Relaxed surfaces of Pt3Ge2 (Cmcm)

Miller indices refer to the conventional cell with roughly a = 3.5 Å, b = 12.2 Å, c = 7.6 Å. A slab's termination, or an adsorbate's site, needn't be the most stable one. Unless it was free, the lattice is the bulk crystal's, which may come from another functional.

A (130) slab with CO added as an adsorbate (1 C, 16 Ge, 1 O and 24 Pt atoms), relaxed in r2SCAN with the first 20 atoms held:
42
Lattice="7.6058 0 0 0 8.04 0 0 0 24.254" pbc="T T F"
Pt 5.704 3.252 6.388
Ge 1.901 7.998 6.479
Pt 0.49 1.934 6.891
Pt 3.313 1.934 6.891
Ge 0.131 4.428 6.926
Ge 3.672 4.428 6.926
Pt 4.206 7.12 7.031
Pt 7.202 7.12 7.031
Ge 5.704 1.024 7.324
Pt 1.901 5.88 7.905
Pt 5.704 5.334 8.478
Ge 1.901 2.137 8.954
Pt 0.445 4.139 9.525
Pt 3.358 4.139 9.525
Pt 4.286 1.32 9.638
Pt 7.123 1.32 9.638
Ge 3.849 6.751 9.551
Ge 7.56 6.751 9.551
Ge 5.704 3.36 10.111
Pt 1.901 0.149 10.508
Pt 5.704 7.582 11.24
Ge 1.902 4.408 11.647
Pt 0.484 6.445 12.133
Pt 3.319 6.445 12.133
Ge 0.02 1.01 12.197
Ge 3.783 1.01 12.197
Pt 4.251 3.61 12.217
Pt 7.158 3.61 12.218
Ge 5.704 5.614 12.822
Pt 1.902 2.492 13.34
Pt 5.705 1.886 13.868
Ge 1.901 6.689 14.429
Pt 0.422 0.625 14.695
Pt 3.382 0.624 14.695
Ge 3.88 3.361 14.782
Ge 7.531 3.36 14.782
Pt 4.272 5.83 14.886
Pt 7.137 5.828 14.887
Ge 5.705 7.813 15.258
Pt 1.902 4.575 15.827
C 1.903 3.736 17.511
O 1.905 3.308 18.572

A (130) slab with CO added as an adsorbate (1 C, 16 Ge, 1 O and 24 Pt atoms), relaxed in r2SCAN with the first 20 atoms held:
42
Lattice="7.6058 0 0 0 8.04 0 0 0 24.254" pbc="T T F"
Pt 5.704 3.252 6.388
Ge 1.901 7.998 6.479
Pt 0.49 1.934 6.891
Pt 3.313 1.934 6.891
Ge 0.131 4.428 6.926
Ge 3.672 4.428 6.926
Pt 4.206 7.12 7.031
Pt 7.202 7.12 7.031
Ge 5.704 1.024 7.324
Pt 1.901 5.88 7.905
Pt 5.704 5.334 8.478
Ge 1.901 2.137 8.954
Pt 0.445 4.139 9.525
Pt 3.358 4.139 9.525
Pt 4.286 1.32 9.638
Pt 7.123 1.32 9.638
Ge 3.849 6.751 9.551
Ge 7.56 6.751 9.551
Ge 5.704 3.36 10.111
Pt 1.901 0.149 10.508
Pt 5.729 7.627 11.272
Ge 1.901 4.407 11.638
Pt 3.357 6.43 12.084
Ge 0.052 1.039 12.175
Ge 3.745 1.021 12.186
Pt 4.252 3.622 12.216
Pt 7.183 3.633 12.248
Pt 0.487 6.445 12.223
Ge 5.732 5.623 12.818
Pt 1.915 2.484 13.353
Pt 5.687 1.838 13.82
Ge 1.994 6.789 14.27
Pt 0.38 0.559 14.688
Pt 3.414 0.679 14.779
Ge 7.504 3.211 14.759
Ge 3.92 3.328 14.812
Pt 4.312 5.807 14.834
Pt 7.077 5.755 15.263
Ge 5.665 7.813 15.337
Pt 1.867 4.591 15.467
C 0.729 5.561 16.841
O 0.781 5.821 17.971

A (130) slab (16 Ge and 24 Pt atoms), relaxed in r2SCAN with the first 20 atoms held:
40
Lattice="7.6058 0 0 0 8.04 0 0 0 24.254" pbc="T T F"
Pt 5.704 3.252 6.388
Ge 1.901 7.998 6.479
Pt 0.49 1.934 6.891
Pt 3.313 1.934 6.891
Ge 0.131 4.428 6.926
Ge 3.672 4.428 6.926
Pt 4.206 7.12 7.031
Pt 7.202 7.12 7.031
Ge 5.704 1.024 7.324
Pt 1.901 5.88 7.905
Pt 5.704 5.334 8.478
Ge 1.901 2.137 8.954
Pt 0.445 4.139 9.525
Pt 3.358 4.139 9.525
Pt 4.286 1.32 9.638
Pt 7.123 1.32 9.638
Ge 3.849 6.751 9.551
Ge 7.56 6.751 9.551
Ge 5.704 3.36 10.111
Pt 1.901 0.149 10.508
Pt 5.704 7.604 11.246
Ge 1.902 4.395 11.643
Pt 0.483 6.433 12.115
Pt 3.32 6.433 12.116
Ge 0.046 0.999 12.199
Ge 3.758 0.999 12.199
Pt 4.249 3.615 12.228
Pt 7.16 3.615 12.228
Ge 5.704 5.618 12.798
Pt 1.902 2.421 13.272
Pt 5.705 1.872 13.849
Ge 1.901 6.739 14.438
Pt 0.402 0.638 14.721
Pt 3.403 0.637 14.721
Ge 3.936 3.328 14.823
Ge 7.474 3.327 14.823
Pt 4.292 5.823 14.856
Pt 7.117 5.822 14.856
Ge 5.705 7.796 15.276
Pt 1.902 4.502 15.352
